Relaxed crystal structures

Pb2MnWO6 (Pnma), relaxed in r2SCAN+U:
{"group": "Pnma", "cell": {"a": 11.759, "b": 7.984, "c": 5.877}, "sites": [["Pb", "8d", 0.1505, 0.0064, 0.2058], ["Mn", "4c", 0.3856, 0.25, 0.2374], ["W", "4c", 0.1154, 0.25, 0.7505], ["O", "4c", 0.0062, 0.25, 0.9833], ["O", "4c", 0.0174, 0.25, 0.5142], ["O", "4c", 0.2333, 0.25, 0.0427], ["O", "4c", 0.252, 0.25, 0.5648], ["O", "8d", 0.1396, 0.0131, 0.7879]]}

Gd2W3O12 (C2/c), relaxed in r2SCAN+U:
{"group": "C2/c", "cell": {"a": 7.682, "b": 11.428, "c": 11.399, "beta": 109.29}, "sites": [["Gd", "8f", 0.3348, 0.3768, 0.4064], ["W", "4e", 0, 0.1324, 0.25], ["W", "8f", 0.1451, 0.3927, 0.051], ["O", "8f", 0.1665, 0.0423, 0.22], ["O", "8f", 0.128, 0.2091, 0.3914], ["O", "8f", 0.3637, 0.4512, 0.0416], ["O", "8f", 0.9387, 0.4628, 0.0764], ["O", "8f", 0.0536, 0.2834, 0.9406], ["O", "8f", 0.2211, 0.3203, 0.1984]]}

LiGdW2O8 (I-4), relaxed in r2SCAN+U:
{"group": "I-4", "cell": {"a": 5.192, "c": 11.109}, "sites": [["Li", "2b", 0, 0, 0.5], ["Gd", "2d", 0, 0.5, 0.75], ["W", "2a", 0, 0, 0], ["W", "2c", 0, 0.5, 0.25], ["O", "8g", 0.2406, 0.1569, 0.0892], ["O", "8g", 0.7563, 0.3396, 0.1638]]}

GdAlWO6 (P-31c), relaxed in r2SCAN+U:
{"group": "P-31c", "cell": {"a": 5.028, "c": 9.885}, "sites": [["Gd", "2b", 0, 0, 0], ["Al", "2c", "1/3", "2/3", 0.25], ["W", "2d", "2/3", "1/3", 0.25], ["O", "12i", 0.3684, 0.9976, 0.1434]]}

GdAlWO6 (Pna21), relaxed in r2SCAN+U:
{"group": "Pna2_1", "cell": {"a": 10.693, "b": 5.198, "c": 7.263}, "sites": [["Gd", "4a", 0.4569, 0.0449, 0.25], ["W", "4a", 0.353, 0.5509, 0.504], ["Al", "4a", 0.3648, 0.5414, 0.9956], ["O", "4a", 0.2865, 0.872, 0.4423], ["O", "4a", 0.2864, 0.8634, 0.0573], ["O", "4a", 0.5245, 0.7364, 0.4617], ["O", "4a", 0.5235, 0.7267, 0.0382], ["O", "4a", 0.6234, 0.3448, 0.2513], ["O", "4a", 0.3557, 0.4518, 0.2505]]}

GdRhWO6 (P-31c), relaxed in r2SCAN+U:
{"group": "P-31c", "cell": {"a": 5.151, "c": 9.99}, "sites": [["Gd", "2b", 0, 0, 0], ["Rh", "2c", "1/3", "2/3", 0.25], ["W", "2d", "2/3", "1/3", 0.25], ["O", "12i", 0.3667, 0.0174, 0.1409]]}

GdScWO6 (P-31c), relaxed in r2SCAN+U:
{"group": "P-31c", "cell": {"a": 5.28, "c": 9.724}, "sites": [["Gd", "2b", 0, 0, 0], ["Sc", "2c", "1/3", "2/3", 0.25], ["W", "2d", "2/3", "1/3", 0.25], ["O", "12i", 0.3716, 0.0244, 0.1399]]}

LiGdW2O8 (P2/c), relaxed in r2SCAN+U:
{"group": "P2/n", "cell": {"a": 10.102, "b": 5.896, "c": 4.992, "beta": 94.12}, "sites": [["Gd", "2e", 0.25, 0.6933, 0.25], ["Li", "2f", 0.25, 0.2439, 0.75], ["W", "4g", 0.019, 0.1789, 0.2529], ["O", "4g", 0.1135, 0.0802, 0.9699], ["O", "4g", 0.9066, 0.109, 0.5486], ["O", "4g", 0.1384, 0.3643, 0.4141], ["O", "4g", 0.8975, 0.3708, 0.1077]]}

GdAlWO6 (P-31c), relaxed in HSE06:
{"group": "P-31c", "cell": {"a": 5.017, "c": 9.918}, "sites": [["Gd", "2b", 0, 0, 0], ["Al", "2c", "1/3", "2/3", 0.25], ["W", "2d", "2/3", "1/3", 0.25], ["O", "12i", 0.3696, 0.999, 0.144]]}

GdAlWO6 (Pna21), relaxed in HSE06:
{"group": "Pna2_1", "cell": {"a": 10.69, "b": 5.194, "c": 7.255}, "sites": [["Gd", "4a", 0.4573, 0.0455, 0.25], ["W", "4a", 0.3529, 0.5502, 0.5037], ["Al", "4a", 0.3657, 0.5399, 0.9952], ["O", "4a", 0.2861, 0.8687, 0.4429], ["O", "4a", 0.2852, 0.8619, 0.0561], ["O", "4a", 0.5239, 0.7374, 0.4625], ["O", "4a", 0.5231, 0.7263, 0.0371], ["O", "4a", 0.6236, 0.3474, 0.2502], ["O", "4a", 0.3565, 0.4527, 0.2512]]}

Gd2Mg2W3O14 (C2), relaxed in r2SCAN+U:
{"group": "C2", "cell": {"a": 5.145, "b": 20.357, "c": 4.954, "beta": 94.11}, "sites": [["Gd", "2a", 0, 0, 0], ["Gd", "2a", 0, 0.3355, 0], ["W", "2b", 0, 0.5937, 0.5], ["W", "2b", 0, 0.1829, 0.5], ["W", "2b", 0, 0.866, 0.5], ["Mg", "2a", 0, 0.7268, 0], ["Mg", "2b", 0, 0.4516, 0.5], ["O", "4c", 0.3569, 1.031, 0.2705], ["O", "4c", 0.801, 0.1058, 0.2999], ["O", "4c", 0.304, 0.1672, 0.2916], ["O", "4c", 0.8523, 0.2373, 0.2468], ["O", "4c", 0.3691, 0.3038, 0.2539], ["O", "4c", 0.7755, 0.3878, 0.2872], ["O", "4c", 0.2978, 0.4344, 0.2662]]}

GdW2O7(OH) (Pc), relaxed in r2SCAN+U:
{"group": "Pn", "cell": {"a": 10.259, "b": 5.775, "c": 5.189, "beta": 97.02}, "sites": [["Gd", "2a", 0.25, 0.7022, 0.25], ["W", "2a", 0.0086, 0.1854, 0.2564], ["W", "2a", 0.988, 0.8186, 0.7295], ["O", "2a", 0.1333, 0.0715, 0.9979], ["O", "2a", 0.9059, 0.953, -0.004], ["O", "2a", 0.9139, 0.1296, 0.5407], ["O", "2a", 0.0885, 0.8826, 0.4469], ["O", "2a", 0.1351, 0.3751, 0.3775], ["O", "2a", 0.8613, 0.6351, 0.5955], ["O", "2a", 0.8957, 0.3875, 0.1014], ["O", "2a", 0.1038, 0.6241, 0.89], ["H", "2a", 0.2002, 0.1822, 0.9619]]}

GdCuW2O8 (P2/c), relaxed in r2SCAN+U:
{"group": "P2/n", "cell": {"a": 10.137, "b": 5.882, "c": 5.002, "beta": 94.69}, "sites": [["Gd", "2e", 0.25, 0.6958, 0.25], ["Cu", "2f", 0.25, 0.2775, 0.75], ["W", "4g", 0.0177, 0.1767, 0.2525], ["O", "4g", 0.1145, 0.0755, 0.9716], ["O", "4g", 0.9096, 0.1153, 0.5515], ["O", "4g", 0.1412, 0.3607, 0.4151], ["O", "4g", 0.8986, 0.3738, 0.1059]]}

LiGdW2O8 (P-1), relaxed in r2SCAN+U:
{"group": "P-1", "cell": {"a": 7.204, "b": 7.463, "c": 7.16, "alpha": 65.57, "beta": 112.55, "gamma": 85.39}, "sites": [["Gd", "2i", 0.6898, 0.6847, 0.4966], ["Li", "2i", 0.3482, 0.8781, 0.9272], ["W", "2i", 0.1528, 0.1709, 0.0095], ["W", "2i", 0.2094, 0.7939, 0.475], ["O", "2i", 0.9807, 0.0242, 0.1654], ["O", "2i", 0.2211, 0.3115, 0.156], ["O", "2i", 0.6747, 0.8153, 0.1248], ["O", "2i", 0.3452, 0.8989, 0.2544], ["O", "2i", 0.0936, 0.6541, 0.248], ["O", "2i", 0.3038, 0.9432, 0.6123], ["O", "2i", 0.0296, 0.7019, 0.5761], ["O", "2i", 0.4285, 0.5627, 0.6284]]}

LiGdW2O8 (P2/c), relaxed in r2SCAN+U:
{"group": "P2/c", "cell": {"a": 9.819, "b": 5.626, "c": 5.114, "beta": 93.7}, "sites": [["Gd", "2f", 0.5, 0.7393, 0.25], ["Li", "2e", 0, 0.6541, 0.25], ["W", "4g", 0.2337, 0.1832, 0.2819], ["O", "4g", 0.3628, 0.0704, 0.029], ["O", "4g", 0.3646, 0.3989, 0.3949], ["O", "4g", 0.1466, 0.1148, 0.5885], ["O", "4g", 0.1184, 0.3657, 0.1063]]}

LiGdW2O8 (P2/c), relaxed in HSE06:
{"group": "P2/n", "cell": {"a": 10.051, "b": 6.025, "c": 4.967, "beta": 92.87}, "sites": [["Gd", "2e", 0.25, 0.6807, 0.25], ["Li", "2f", 0.25, 0.229, 0.75], ["W", "4g", 0.0189, 0.1739, 0.2525], ["O", "4g", 0.1111, 0.085, 0.9617], ["O", "4g", 0.9053, 0.1063, 0.5546], ["O", "4g", 0.1362, 0.3575, 0.4097], ["O", "4g", 0.8964, 0.3581, 0.1113]]}

LiGdW2O8 (P2/c), relaxed in HSE06:
{"group": "P2/c", "cell": {"a": 9.855, "b": 5.65, "c": 5.106, "beta": 93.83}, "sites": [["Gd", "2f", 0.5, 0.7405, 0.25], ["Li", "2e", 0, 0.6563, 0.25], ["W", "4g", 0.2352, 0.1816, 0.2809], ["O", "4g", 0.3632, 0.0702, 0.0273], ["O", "4g", 0.3648, 0.3955, 0.3932], ["O", "4g", 0.1489, 0.1142, 0.5856], ["O", "4g", 0.12, 0.362, 0.1081]]}
